Relaxed structures from a DFT study of a Si dangling bond (backed by two Si and one Ge, a centre of the Pb family) near the interface of SiO2 on Si0.75Ge0.25(001) strained to Si

They can include metastable forms and reference structures, such as a clean host or a free molecule. Learned potentials proposed many of the starting structures, and made any amorphous part.

A reaction's end (Ge20H7O69Si113, charge +1), relaxed in r2SCAN:
209
Lattice="10.8886 0 0 0 10.8886 0 0.5327 0.1803 30.2467" pbc="T T T"
O 8.332 2.713 0.247
O 2.818 8.2 0.152
Si 4.409 4.118 0.634
Si 1.66 7.105 0.589
Si 3.939 9.323 0.624
Si 1.286 1.283 0.704
Si 9.145 9.106 0.743
Si 7.255 1.568 0.758
Si 9.447 3.782 0.83
Si 7.457 7.38 0.753
Si 2.817 5.419 1.84
Si 5.586 8.207 1.934
Si 2.831 0.044 1.964
Si 5.688 2.772 2.049
Si 8.326 5.527 1.96
Si 0.1 8.207 1.96
Si 8.297 10.853 2.091
Si 0.054 2.613 2.172
Si 4.21 6.778 3.25
Si 4.221 1.406 3.317
Si 1.508 4.074 3.31
Si 1.476 9.557 3.335
Si 7.006 4.154 3.39
Si 9.706 6.808 3.367
Si 6.857 9.553 3.4
Si 9.621 1.28 3.512
Si 2.877 8.175 4.642
Si 2.884 2.764 4.7
Ge 0.146 5.413 4.749
Ge 5.54 5.45 4.733
Si 8.303 8.19 4.7
Si 8.319 2.759 4.77
Ge 0.132 10.823 4.833
Ge 5.514 10.913 4.779
Ge 1.53 1.397 6.14
Si 4.199 4.081 6.146
Ge 1.543 6.836 6.117
Ge 6.952 6.841 6.134
Si 4.162 9.502 6.128
Ge 6.938 1.411 6.163
Si 9.671 4.061 6.168
Si 9.616 9.479 6.18
Si 0.135 2.725 7.544
Si 5.557 2.759 7.537
Si 2.876 5.449 7.527
Si 8.312 5.432 7.509
Si 5.551 8.196 7.515
Si 11.012 8.155 7.518
Si 2.857 10.875 7.521
Si 8.298 10.887 7.533
Si 4.201 1.381 8.862
Si 9.645 1.371 8.902
Si 1.521 4.069 8.878
Si 6.958 4.084 8.887
Si 4.212 6.833 8.895
Si 9.659 6.793 8.869
Si 1.486 9.516 8.872
Si 6.923 9.535 8.883
Si 8.3 8.163 10.207
Si 2.892 2.74 10.252
Si 8.309 2.746 10.279
Ge 5.581 5.441 10.273
Ge 11.01 5.401 10.255
Si 2.856 8.203 10.259
Ge 5.541 10.912 10.266
Ge 11.001 10.858 10.278
Si 9.605 9.472 11.63
Ge 1.54 1.371 11.657
Ge 6.916 1.414 11.703
Si 4.229 4.067 11.673
Si 9.659 4.067 11.691
Ge 1.522 6.788 11.654
Ge 6.981 6.831 11.683
Si 4.173 9.566 11.668
Si 11.06 2.731 13.025
Si 2.926 5.435 13.046
Si 10.931 8.086 12.986
Si 5.564 8.239 12.983
Si 8.259 10.822 12.995
Si 5.546 2.786 13.142
Si 8.335 5.428 13.085
Si 2.864 10.909 13.115
Si 9.64 1.32 14.258
Si 1.427 9.413 14.279
Si 1.562 4.072 14.388
Si 4.277 6.884 14.354
Si 6.887 9.528 14.416
Si 4.193 1.424 14.538
Si 6.97 4.14 14.495
Si 9.639 6.797 14.492
Si 10.824 10.656 15.541
Si 8.345 2.636 15.696
Si 2.794 8.133 15.684
Ge 11.098 5.42 15.805
Ge 5.764 5.743 15.841
Si 8.237 8.191 15.802
Si 3.041 2.997 15.91
Ge 5.587 10.924 15.885
O 1.107 0.723 16.439
H 1.89 0.223 16.787
Si 10.043 3.632 16.939
Si 3.987 9.579 17.048
Si 4.214 4.605 17.087
Si 1.812 6.564 17.135
Si 9.369 9.713 17.099
Si 7.288 1.15 17.166
O 2.311 2.569 17.399
Si 0.776 2.069 17.497
Ge 6.915 7.174 17.519
O 3.018 5.587 17.659
H 3.023 10.531 17.725
O 8.364 10.893 17.655
H 9.694 3.938 18.343
O 5.019 3.96 18.343
O 1.106 7.214 18.446
O 10.006 8.962 18.404
O 6.804 2.001 18.466
Si 5.33 8.575 18.639
O 11.19 1.257 18.794
Si 6.322 3.405 19.118
O 7.556 4.47 19.126
O 9.585 6.414 19.172
Si 10.629 7.667 19.177
Si 8.006 6.022 19.39
O 5.91 9.882 19.456
O 4.733 7.551 19.771
Si 10.908 1.263 20.398
O 5.847 3.133 20.617
O 9.319 1.206 20.737
O 11.026 8.146 20.663
O 0.672 2.629 20.915
O 4.634 0.821 21.012
O 7.745 6.323 20.97
Si 5.622 10.438 20.965
O 0.688 10.786 20.965
O 3.256 3.009 21.232
Si 4.551 7.689 21.389
Si 4.709 2.374 21.477
O 1.58 4.994 21.644
Si 10.918 9.449 21.621
O 7.026 10.919 21.57
O 3.028 7.291 21.737
Si 1.787 3.378 21.812
O 4.92 9.223 21.782
Si 8.58 0.271 21.858
O 9.336 9.728 21.855
O 5.524 6.694 22.194
Si 7.017 6.123 22.419
Si 2.321 6.097 22.572
O 6.985 4.565 22.872
O 5.202 2.55 23.007
O 0.776 9.178 23.012
O 8.732 0.977 23.29
O 1.538 2.837 23.307
O 3.471 5.269 23.353
O 7.716 6.985 23.593
O 1.329 6.713 23.676
Si 6.202 3.519 23.847
H 1.974 3.246 24.063
Si 0.659 8.087 24.199
O 10.013 7.78 24.505
Si 8.081 1.217 24.746
O 7.202 2.575 24.688
O 5.34 4.389 24.903
Si 3.912 5.135 24.896
Si 8.579 7.235 24.945
O 7.174 10.809 25.144
O 2.743 4.206 25.539
O 1.375 8.651 25.509
O 4.024 6.589 25.573
O 8.722 5.825 25.742
O 9.312 1.44 25.765
O 7.937 8.373 25.908
O 5.421 8.843 25.95
H 2.837 10.629 26.106
Si 6.867 9.567 26.153
O 0.749 2.701 26.389
Si 4.528 7.68 26.664
Si 2.145 9.467 26.674
Si 2.026 3.578 26.847
Si 10.148 2.25 26.882
O 9.348 3.625 27.217
Si 8.963 5.204 27.222
O 3.238 8.423 27.303
O 3.108 2.631 27.58
O 6.919 10.198 27.649
O 5.274 4.175 27.654
O 1.624 4.805 27.807
O 5.391 6.856 27.77
O 1.077 9.982 27.777
O 10.174 6.047 27.923
O 5.371 1.468 27.968
O 10.343 1.215 28.12
O 7.594 5.38 28.054
Si 4.562 2.837 28.251
Si 6.012 5.465 28.331
Si 6.15 0.252 28.717
Si 0.575 5.552 28.78
Si 11.014 10.787 28.805
O 9.907 9.763 29.413
O 1.376 6.755 29.505
O 5.098 10.215 29.533
H 7.708 7.328 29.565
O 7.221 0.949 29.701
O 4.418 3.129 29.841
O 10.918 4.473 29.846
O 5.764 5.379 29.939
H 2.341 2.412 29.965
O 0.957 0.348 30.114

A reaction's end (Ge20H7O69Si113, charge +1), relaxed in r2SCAN:
209
Lattice="10.8886 0 0 0 10.8886 0 0.5327 0.1803 30.2467" pbc="T T T"
O 8.333 2.711 0.245
O 2.82 8.196 0.155
Si 4.402 4.114 0.634
Si 1.662 7.101 0.592
Si 3.939 9.319 0.63
Si 1.286 1.276 0.706
Si 9.145 9.102 0.745
Si 7.254 1.567 0.753
Si 9.45 3.779 0.829
Si 7.457 7.377 0.756
Si 2.817 5.417 1.846
Si 5.587 8.204 1.94
Si 2.832 0.041 1.969
Si 5.688 2.77 2.047
Si 8.329 5.524 1.961
Si 0.101 8.204 1.962
Si 8.296 10.852 2.089
Si 0.055 2.61 2.172
Si 4.222 1.405 3.32
Si 1.508 4.072 3.315
Si 4.211 6.777 3.255
Si 1.476 9.555 3.339
Si 7.007 4.151 3.39
Si 9.707 6.807 3.37
Si 6.859 9.553 3.403
Si 9.62 1.28 3.511
Si 2.88 8.175 4.648
Si 2.886 2.763 4.705
Ge 5.543 5.449 4.737
Si 8.306 8.19 4.703
Si 8.321 2.759 4.772
Ge 0.148 5.413 4.754
Ge 0.132 10.824 4.835
Ge 5.516 10.914 4.783
Ge 1.529 1.398 6.145
Si 4.202 4.081 6.15
Ge 1.546 6.836 6.122
Ge 6.955 6.843 6.138
Si 4.165 9.503 6.134
Ge 6.941 1.412 6.168
Si 9.671 4.063 6.174
Si 9.62 9.48 6.184
Si 5.56 2.76 7.542
Si 8.314 5.435 7.515
Si 2.881 5.45 7.532
Si 5.556 8.198 7.521
Si 11.016 8.156 7.524
Si 2.855 10.876 7.526
Si 8.304 10.89 7.537
Si 0.139 2.731 7.551
Si 4.198 1.384 8.863
Si 9.651 1.374 8.908
Si 1.527 4.076 8.889
Si 6.96 4.088 8.893
Si 4.216 6.834 8.901
Si 9.664 6.797 8.876
Si 1.49 9.515 8.882
Si 6.932 9.539 8.888
Si 8.311 8.169 10.217
Si 2.897 2.743 10.263
Si 8.316 2.754 10.282
Ge 5.585 5.444 10.283
Ge 11.02 5.414 10.268
Si 2.865 8.201 10.27
Ge 5.54 10.915 10.261
Ge 11.006 10.862 10.287
Si 9.611 9.481 11.644
Ge 1.549 1.372 11.668
Ge 6.91 1.421 11.69
Si 4.23 4.074 11.688
Si 9.671 4.072 11.695
Ge 1.524 6.803 11.679
Ge 6.989 6.836 11.689
Si 4.186 9.567 11.672
Si 11.047 2.712 13.033
Si 10.956 8.126 13.018
Si 5.573 8.24 12.994
Si 8.236 10.831 12.983
Si 5.565 2.8 13.149
Si 2.929 5.438 13.071
Si 8.353 5.441 13.087
Si 2.873 10.899 13.118
Si 9.622 1.293 14.247
Si 1.45 9.443 14.335
Si 1.536 4.067 14.399
Si 4.283 6.895 14.374
Si 6.897 9.532 14.424
Si 4.235 1.39 14.526
Si 7.003 4.143 14.501
Si 9.655 6.816 14.491
Si 10.94 10.793 15.588
Si 8.39 2.652 15.705
Si 2.831 8.161 15.72
Si 3.097 2.997 15.83
Ge 11.101 5.438 15.819
Ge 5.82 5.778 15.835
Si 8.301 8.245 15.803
Ge 5.607 10.914 15.915
O 1.081 1.01 16.287
Si 10.046 3.686 17.004
Si 4.25 4.629 17.039
Si 1.827 6.577 17.135
Si 3.969 9.631 17.106
Si 9.462 9.777 17.1
Si 7.323 1.163 17.161
Si 0.692 2.018 17.482
Ge 6.955 7.231 17.511
O 2.329 2.552 17.561
O 3.01 5.542 17.642
O 8.402 10.916 17.66
H 3.022 10.566 17.779
H 2.703 3.005 18.335
O 4.958 3.896 18.319
H 9.627 4.026 18.374
O 10.037 8.969 18.406
O 6.821 2.017 18.458
O 1.12 7.184 18.465
Si 5.346 8.597 18.632
O 11.133 1.18 18.773
Si 6.307 3.411 19.096
O 7.495 4.518 19.094
O 9.584 6.43 19.19
Si 10.643 7.673 19.181
Si 7.997 6.056 19.384
O 5.954 9.88 19.475
O 4.758 7.554 19.762
Si 10.887 1.246 20.382
O 5.84 3.143 20.598
O 11.043 8.149 20.67
O 9.307 1.215 20.758
O 0.682 2.631 20.829
O 4.634 0.823 20.989
O 7.737 6.323 20.971
Si 5.628 10.439 20.97
O 0.681 10.796 20.987
O 3.247 3.008 21.131
Si 4.698 2.377 21.446
Si 4.552 7.693 21.375
O 1.58 4.988 21.615
Si 10.913 9.449 21.627
O 7.013 10.935 21.612
O 3.027 7.284 21.711
Si 1.784 3.372 21.756
O 4.907 9.228 21.777
O 9.326 9.72 21.841
Si 8.576 0.266 21.873
O 5.516 6.7 22.194
Si 7.005 6.121 22.416
Si 2.317 6.094 22.549
O 6.964 4.559 22.86
O 5.15 2.572 22.982
O 0.76 9.183 23.025
O 1.561 2.799 23.24
O 8.755 0.953 23.311
O 3.459 5.262 23.337
O 1.318 6.708 23.648
O 7.7 6.97 23.602
Si 6.174 3.514 23.829
H 1.965 3.218 24.009
Si 0.647 8.073 24.196
O 10.002 7.758 24.493
Si 8.067 1.207 24.747
O 7.17 2.552 24.65
O 5.32 4.379 24.895
Si 3.893 5.127 24.883
Si 8.569 7.223 24.948
O 7.161 10.799 25.143
O 2.719 4.196 25.516
O 1.355 8.616 25.519
O 4.005 6.578 25.567
O 9.277 1.452 25.785
O 8.718 5.817 25.751
O 7.934 8.367 25.91
O 5.415 8.828 25.941
H 2.816 10.606 26.077
Si 6.858 9.556 26.153
O 0.735 2.693 26.382
Si 4.518 7.668 26.656
Si 2.133 9.451 26.668
Si 2.012 3.574 26.835
Si 10.136 2.249 26.892
O 9.348 3.628 27.236
Si 8.959 5.206 27.235
O 3.233 8.416 27.298
O 3.1 2.636 27.57
O 6.905 10.192 27.647
O 5.274 4.167 27.651
O 1.609 4.806 27.789
O 5.382 6.845 27.761
O 1.077 9.979 27.775
O 10.167 6.054 27.935
O 5.356 1.461 27.969
O 10.342 1.209 28.123
O 7.587 5.38 28.061
Si 4.552 2.835 28.249
Si 6.005 5.459 28.331
Si 6.143 0.25 28.718
Si 0.574 5.55 28.779
Si 11.013 10.78 28.807
O 9.906 9.755 29.412
O 1.384 6.747 29.504
O 5.097 10.213 29.54
H 7.705 7.326 29.569
O 7.219 0.953 29.692
O 4.406 3.13 29.838
O 10.923 4.467 29.844
O 5.753 5.378 29.937
H 2.338 2.398 29.959
O 0.955 0.339 30.116

A reaction's end (Ge20H7O69Si113, charge +1), relaxed in r2SCAN:
209
Lattice="10.8886 0 0 0 10.8886 0 0.5327 0.1803 30.2467" pbc="T T T"
O 2.818 8.204 0.15
O 8.33 2.715 0.243
Si 4.405 4.119 0.631
Si 1.661 7.109 0.593
Si 3.94 9.325 0.626
Si 1.288 1.282 0.708
Si 9.143 9.106 0.744
Si 7.254 1.571 0.757
Si 9.444 3.785 0.83
Si 7.453 7.382 0.755
Si 2.815 5.42 1.841
Si 5.582 8.208 1.938
Si 2.831 0.045 1.968
Si 5.683 2.772 2.046
Si 8.322 5.529 1.962
Si 0.097 8.207 1.962
Si 8.292 10.854 2.09
Si 0.051 2.614 2.17
Si 4.217 1.409 3.321
Si 1.502 4.077 3.312
Si 4.204 6.781 3.254
Si 1.47 9.559 3.337
Si 6.999 4.155 3.39
Si 9.7 6.81 3.37
Si 6.852 9.556 3.402
Si 9.614 1.284 3.511
Si 2.869 8.177 4.647
Si 2.875 2.765 4.703
Ge 5.532 5.45 4.736
Si 8.296 8.191 4.703
Si 8.31 2.76 4.772
Ge 0.139 5.414 4.753
Ge 0.121 10.825 4.834
Ge 5.507 10.915 4.783
Ge 1.517 1.4 6.142
Si 4.188 4.083 6.15
Ge 1.533 6.839 6.122
Ge 6.942 6.844 6.137
Si 4.151 9.505 6.133
Ge 6.928 1.414 6.168
Si 9.66 4.064 6.172
Si 9.605 9.481 6.184
Si 11.011 2.728 7.549
Si 5.544 2.76 7.542
Si 8.299 5.433 7.513
Si 2.863 5.45 7.533
Si 5.539 8.196 7.519
Si 10.999 8.156 7.523
Si 2.839 10.877 7.524
Si 8.285 10.888 7.54
Si 4.178 1.386 8.864
Si 9.631 1.373 8.907
Si 1.508 4.073 8.887
Si 6.944 4.087 8.891
Si 4.199 6.835 8.901
Si 9.646 6.794 8.874
Si 1.471 9.518 8.879
Si 6.907 9.536 8.89
Si 8.289 8.164 10.214
Si 2.875 2.742 10.265
Si 8.294 2.748 10.283
Ge 5.565 5.44 10.28
Ge 10.995 5.404 10.265
Si 2.841 8.202 10.266
Ge 5.51 10.909 10.264
Ge 10.985 10.862 10.286
Si 9.59 9.473 11.639
Ge 1.519 1.375 11.669
Ge 6.883 1.413 11.689
Si 4.212 4.073 11.687
Si 9.648 4.064 11.699
Ge 1.507 6.792 11.665
Ge 6.968 6.829 11.689
Si 4.144 9.573 11.681
Si 11.034 2.723 13.045
Si 10.93 8.101 13
Si 5.544 8.238 12.981
Si 8.218 10.827 12.978
Si 5.528 2.775 13.147
Si 2.901 5.433 13.064
Si 8.324 5.426 13.091
Si 2.823 10.904 13.135
Si 9.599 1.291 14.247
Si 1.38 9.435 14.333
Si 1.546 4.06 14.411
Si 4.254 6.9 14.36
Si 6.867 9.529 14.411
Si 4.151 1.431 14.54
Si 6.97 4.116 14.494
Si 9.643 6.794 14.487
Si 10.852 10.759 15.615
Si 8.394 2.658 15.708
Si 2.791 8.168 15.702
Ge 11.086 5.418 15.82
Ge 5.744 5.717 15.811
Si 8.27 8.223 15.779
Si 3.015 2.978 15.949
Ge 5.563 10.938 15.866
O 1.068 0.861 16.317
Si 10.095 3.618 16.996
Si 7.266 1.183 17.12
Si 4.19 4.611 17.087
Si 1.804 6.588 17.125
Si 3.957 9.637 17.084
Si 9.36 9.753 17.129
Si 0.816 1.993 17.449
O 2.326 2.602 17.456
Ge 6.982 7.107 17.459
O 3.023 5.627 17.666
O 8.197 10.816 17.743
H 3.073 10.515 17.901
O 6.755 1.995 18.45
O 5.015 4.007 18.359
H 9.674 3.969 18.364
O 1.094 7.261 18.429
Si 5.336 8.442 18.487
O 9.928 8.97 18.458
O 11.192 1.193 18.764
H 6.896 10.221 19.003
Si 6.316 3.418 19.1
O 7.569 4.456 19.128
O 9.605 6.41 19.2
Si 10.624 7.685 19.184
Si 8.031 6.004 19.385
O 6.103 9.824 19.448
O 4.778 7.567 19.741
Si 10.951 1.245 20.356
O 5.866 3.145 20.612
O 9.362 1.196 20.738
O 11.046 8.149 20.673
O 0.703 2.621 20.867
O 4.699 0.82 20.959
O 7.749 6.309 20.964
Si 5.681 10.455 21.013
O 0.731 10.787 20.98
O 3.275 2.979 21.235
Si 4.569 7.669 21.352
Si 4.737 2.381 21.464
O 1.611 4.986 21.612
Si 10.968 9.45 21.634
O 7.098 10.906 21.555
O 3.049 7.285 21.7
O 4.947 9.219 21.708
Si 1.796 3.368 21.785
Si 8.655 0.286 21.884
O 9.389 9.738 21.902
O 5.54 6.702 22.177
Si 7.028 6.112 22.414
Si 2.342 6.088 22.547
O 6.977 4.558 22.874
O 5.237 2.51 22.994
O 0.829 9.173 23.024
O 8.747 1.009 23.303
O 1.525 2.84 23.28
O 3.495 5.27 23.331
O 7.71 6.978 23.594
O 1.354 6.703 23.653
Si 6.206 3.504 23.851
H 1.941 3.256 24.044
Si 0.675 8.066 24.196
O 10.021 7.755 24.456
O 7.208 2.577 24.705
Si 8.092 1.222 24.764
O 5.321 4.358 24.896
Si 3.91 5.134 24.884
Si 8.591 7.229 24.936
O 7.185 10.806 25.133
O 2.722 4.227 25.52
O 1.355 8.601 25.535
O 4.043 6.588 25.555
O 8.732 5.824 25.739
O 9.318 1.436 25.785
O 7.967 8.381 25.896
O 5.444 8.833 25.935
H 2.814 10.601 26.064
Si 6.885 9.564 26.151
O 0.755 2.704 26.385
Si 4.545 7.675 26.654
Si 2.142 9.447 26.672
Si 2.03 3.585 26.84
Si 10.16 2.251 26.895
O 9.356 3.626 27.22
Si 8.975 5.207 27.223
O 3.257 8.422 27.29
O 3.126 2.64 27.55
O 5.296 4.171 27.645
O 6.926 10.2 27.643
O 1.632 4.803 27.811
O 5.404 6.85 27.758
O 1.092 9.978 27.782
O 10.189 6.052 27.912
O 5.372 1.463 27.963
O 10.364 1.216 28.128
O 7.607 5.386 28.054
Si 4.572 2.839 28.242
Si 6.025 5.462 28.331
Si 6.154 0.251 28.717
Si 0.582 5.554 28.782
Si 11.025 10.78 28.813
O 9.911 9.76 29.41
O 1.383 6.758 29.502
O 5.104 10.211 29.531
H 7.701 7.334 29.567
O 7.225 0.953 29.692
O 4.413 3.136 29.828
O 10.913 4.478 29.842
O 5.767 5.378 29.935
H 2.337 2.401 29.955
O 0.964 0.336 30.122

A reaction's end (Ge20H7O69Si113, charge +1), relaxed in r2SCAN:
209
Lattice="10.8886 0 0 0 10.8886 0 0.5327 0.1803 30.2467" pbc="T T T"
O 2.82 8.208 0.142
O 8.335 2.72 0.235
Si 4.403 4.127 0.621
Si 1.661 7.114 0.577
Si 3.94 9.331 0.612
Si 1.283 1.29 0.693
Si 7.255 1.578 0.743
Si 7.455 7.387 0.741
Si 9.144 9.113 0.728
Si 9.45 3.791 0.817
Si 2.815 5.428 1.83
Si 8.326 5.535 1.948
Si 0.099 8.215 1.948
Si 5.586 8.215 1.924
Si 2.831 0.052 1.953
Si 5.687 2.781 2.034
Si 8.297 10.861 2.076
Si 0.056 2.623 2.161
Si 4.209 6.787 3.238
Si 4.221 1.415 3.304
Si 1.508 4.084 3.301
Si 1.476 9.565 3.322
Si 7.006 4.161 3.376
Si 9.706 6.817 3.355
Si 6.858 9.562 3.387
Si 9.621 1.289 3.497
Si 2.877 8.183 4.633
Si 2.884 2.772 4.69
Ge 0.146 5.423 4.74
Ge 5.54 5.458 4.721
Si 8.304 8.199 4.689
Ge 5.515 0.033 4.767
Si 8.318 2.767 4.758
Ge 0.131 10.832 4.82
Ge 1.528 1.405 6.127
Si 4.199 4.09 6.133
Ge 1.542 6.845 6.107
Ge 6.952 6.85 6.12
Si 4.163 9.511 6.116
Ge 6.938 1.42 6.152
Si 9.671 4.069 6.156
Si 9.617 9.488 6.168
Si 0.135 2.735 7.535
Si 5.556 2.768 7.527
Si 8.311 5.441 7.498
Si 2.875 5.457 7.519
Si 5.552 8.203 7.505
Si 11.011 8.164 7.511
Si 2.855 10.883 7.509
Si 8.3 10.898 7.524
Si 4.196 1.39 8.848
Si 9.647 1.38 8.893
Si 1.522 4.077 8.87
Si 6.96 4.093 8.874
Si 4.212 6.84 8.885
Si 9.659 6.799 8.858
Si 1.488 9.523 8.863
Si 6.925 9.544 8.87
Si 2.891 2.746 10.248
Ge 11.009 5.409 10.25
Si 8.303 8.172 10.2
Ge 5.54 10.921 10.248
Si 8.312 2.76 10.271
Ge 5.579 5.446 10.266
Si 2.857 8.207 10.254
Ge 11.007 10.87 10.272
Ge 1.521 6.793 11.649
Si 9.613 9.475 11.62
Ge 1.537 1.384 11.657
Ge 6.909 1.427 11.679
Si 4.234 4.071 11.668
Si 9.665 4.074 11.688
Ge 6.986 6.832 11.673
Si 4.173 9.58 11.651
Si 11.051 2.732 13.038
Si 2.914 5.427 13.045
Si 10.941 8.099 12.989
Si 5.559 8.249 12.972
Si 8.26 10.845 12.962
Si 5.552 2.789 13.14
Si 8.34 5.439 13.088
Si 2.867 10.912 13.108
Si 9.636 1.299 14.252
Si 4.292 6.871 14.333
Si 1.42 9.447 14.277
Si 1.565 4.063 14.402
Si 6.915 9.525 14.375
Si 4.178 1.436 14.525
Si 6.987 4.135 14.493
Si 9.654 6.802 14.491
Si 10.92 10.748 15.592
Si 8.393 2.659 15.698
Si 2.77 8.127 15.668
Ge 11.093 5.408 15.82
Ge 5.769 5.739 15.832
Si 8.276 8.235 15.796
Si 3.037 2.977 15.941
Ge 5.623 10.964 15.865
O 1.125 0.826 16.345
Si 4.175 9.438 16.89
Si 10.103 3.6 16.986
Si 4.213 4.606 17.084
Si 1.807 6.563 17.143
Si 9.427 9.762 17.09
Si 7.33 1.182 17.163
O 2.343 2.61 17.441
Si 0.84 1.977 17.458
Ge 6.946 7.178 17.476
O 3.034 5.609 17.657
O 8.382 10.912 17.652
O 5.028 3.987 18.344
H 9.679 3.964 18.351
O 10.006 8.975 18.404
O 6.81 2.021 18.455
O 1.108 7.22 18.455
Si 5.36 8.59 18.654
O 11.214 1.212 18.784
Si 6.324 3.419 19.117
O 7.553 4.489 19.138
O 9.583 6.441 19.183
Si 10.633 7.693 19.181
Si 8.012 6.035 19.398
H 2.649 9.34 19.465
O 5.918 9.902 19.457
O 4.765 7.557 19.768
H 2.65 9.999 19.811
Si 10.904 1.282 20.371
O 5.843 3.133 20.612
O 9.309 1.225 20.71
O 11.031 8.179 20.666
O 0.655 2.662 20.875
O 4.617 0.828 21.011
O 7.738 6.347 20.971
Si 5.621 10.458 20.967
O 0.671 10.832 21.02
O 3.246 3.021 21.219
Si 4.561 7.702 21.388
Si 4.695 2.385 21.469
O 1.579 5.017 21.62
Si 10.905 9.477 21.632
O 7.018 10.958 21.568
O 3.035 7.305 21.72
Si 8.578 0.299 21.84
Si 1.769 3.398 21.781
O 4.935 9.232 21.781
O 9.318 9.747 21.847
O 5.522 6.703 22.2
Si 7.014 6.131 22.42
Si 2.324 6.11 22.554
O 6.983 4.57 22.863
O 5.189 2.563 23
O 0.753 9.193 23.027
O 8.738 1.004 23.273
O 1.509 2.86 23.277
O 3.47 5.278 23.336
O 7.712 6.989 23.597
O 1.338 6.727 23.663
Si 6.195 3.526 23.836
H 1.958 3.259 24.03
Si 0.656 8.088 24.201
O 10.016 7.758 24.51
Si 8.083 1.228 24.729
O 7.192 2.58 24.679
O 5.337 4.4 24.892
Si 3.909 5.146 24.879
Si 8.576 7.233 24.948
O 7.184 10.813 25.125
O 2.74 4.219 25.523
O 1.365 8.645 25.519
O 4.022 6.6 25.558
O 8.705 5.822 25.745
O 9.309 1.452 25.755
O 7.943 8.38 25.907
O 5.427 8.851 25.931
Si 6.872 9.576 26.138
H 2.831 10.63 26.086
O 0.748 2.71 26.376
Si 4.535 7.688 26.647
Si 2.149 9.47 26.668
Si 2.025 3.588 26.83
Si 10.149 2.255 26.871
O 9.35 3.628 27.219
Si 8.96 5.205 27.222
O 3.25 8.433 27.294
O 3.107 2.642 27.563
O 5.275 4.183 27.644
O 6.918 10.211 27.633
O 5.402 6.863 27.75
O 1.623 4.814 27.793
O 1.095 9.99 27.783
O 10.172 6.054 27.916
O 5.366 1.476 27.958
O 10.348 1.217 28.106
O 7.596 5.378 28.064
Si 4.559 2.847 28.238
Si 6.012 5.473 28.322
Si 6.15 0.262 28.703
Si 0.577 5.56 28.768
Si 11.016 10.792 28.797
O 9.906 9.765 29.398
O 1.379 6.763 29.492
O 5.101 10.223 29.522
H 7.705 7.336 29.553
O 7.222 0.96 29.685
O 4.41 3.139 29.829
O 10.924 4.481 29.836
H 2.337 2.407 29.943
O 5.753 5.393 29.929
O 0.941 0.354 30.117
